Relaxed crystal structures

RbTh2Se6 (Immm), relaxed in r2SCAN+rVV10:
{"group": "Immm", "cell": {"a": 4.228, "b": 5.564, "c": 22.503}, "sites": [["Rb", "2a", 0, 0, 0], ["Th", "4j", 0.5, 0, 0.3213], ["Se", "4i", 0, 0, 0.2284], ["Se", "8l", 0, 0.2455, 0.3941]]}

KTh2Se4S2 (Immm), relaxed in r2SCAN+rVV10:
{"group": "Immm", "cell": {"a": 4.171, "b": 5.47, "c": 21.559}, "sites": [["K", "2a", 0, 0, 0], ["Th", "4j", 0.5, 0, 0.3189], ["S", "4i", 0, 0, 0.2294], ["Se", "8l", 0, 0.2474, 0.3967]]}

BaTh2Se4S2 (Immm), relaxed in r2SCAN+rVV10:
{"group": "Immm", "cell": {"a": 4.137, "b": 5.718, "c": 20.892}, "sites": [["Ba", "2a", 0, 0, 0], ["Th", "4j", 0.5, 0, 0.3198], ["S", "4i", 0, 0, 0.2285], ["Se", "8l", 0, 0.2496, 0.3985]]}

KThSe4 (Cmmm), relaxed in r2SCAN+rVV10:
{"group": "Cmmm", "cell": {"a": 7.688, "b": 5.527, "c": 8.44}, "sites": [["Th", "2a", 0, 0, 0], ["K", "2c", 0.5, 0, 0.5], ["Se", "8m", 0.25, 0.25, 0.2197]]}

KThSe4 (Pmmm), relaxed in r2SCAN+rVV10:
{"group": "Pmmm", "cell": {"a": 3.981, "b": 5.522, "c": 8.168}, "sites": [["Th", "1a", 0, 0, 0], ["K", "1g", 0, 0.5, 0.5], ["Se", "4v", 0.5, 0.247, 0.2215]]}

Th2Se4SCl (Pmm2), relaxed in r2SCAN+rVV10:
{"group": "Pmm2", "cell": {"a": 4.158, "b": 5.424, "c": 9.677}, "sites": [["Th", "1c", 0.5, 0, 0.663], ["Th", "1b", 0, 0.5, 0.3224], ["S", "1a", 0, 0, 0.4538], ["Cl", "1d", 0.5, 0.5, 0.5414], ["Se", "2g", 0, 0.2533, 0.8225], ["Se", "2h", 0.5, 0.2479, 0.1668]]}

RbThSe4 (Cmmm), relaxed in r2SCAN+rVV10:
{"group": "Cmmm", "cell": {"a": 7.712, "b": 5.532, "c": 8.782}, "sites": [["Th", "2a", 0, 0, 0], ["Rb", "2c", 0.5, 0, 0.5], ["Se", "8m", 0.25, 0.25, 0.2106]]}

NaTh2Se4S2 (Immm), relaxed in r2SCAN+rVV10:
{"group": "Immm", "cell": {"a": 4.13, "b": 5.468, "c": 20.462}, "sites": [["Na", "2a", 0, 0, 0], ["Th", "4j", 0.5, 0, 0.3228], ["S", "4i", 0, 0, 0.2277], ["Se", "8l", 0, 0.2484, 0.4054]]}

KThSe4 (Cmmm), relaxed in PBEsol:
{"group": "Cmmm", "cell": {"a": 7.628, "b": 5.484, "c": 8.478}, "sites": [["Th", "2a", 0, 0, 0], ["K", "2c", 0.5, 0, 0.5], ["Se", "8m", 0.25, 0.25, 0.2174]]}
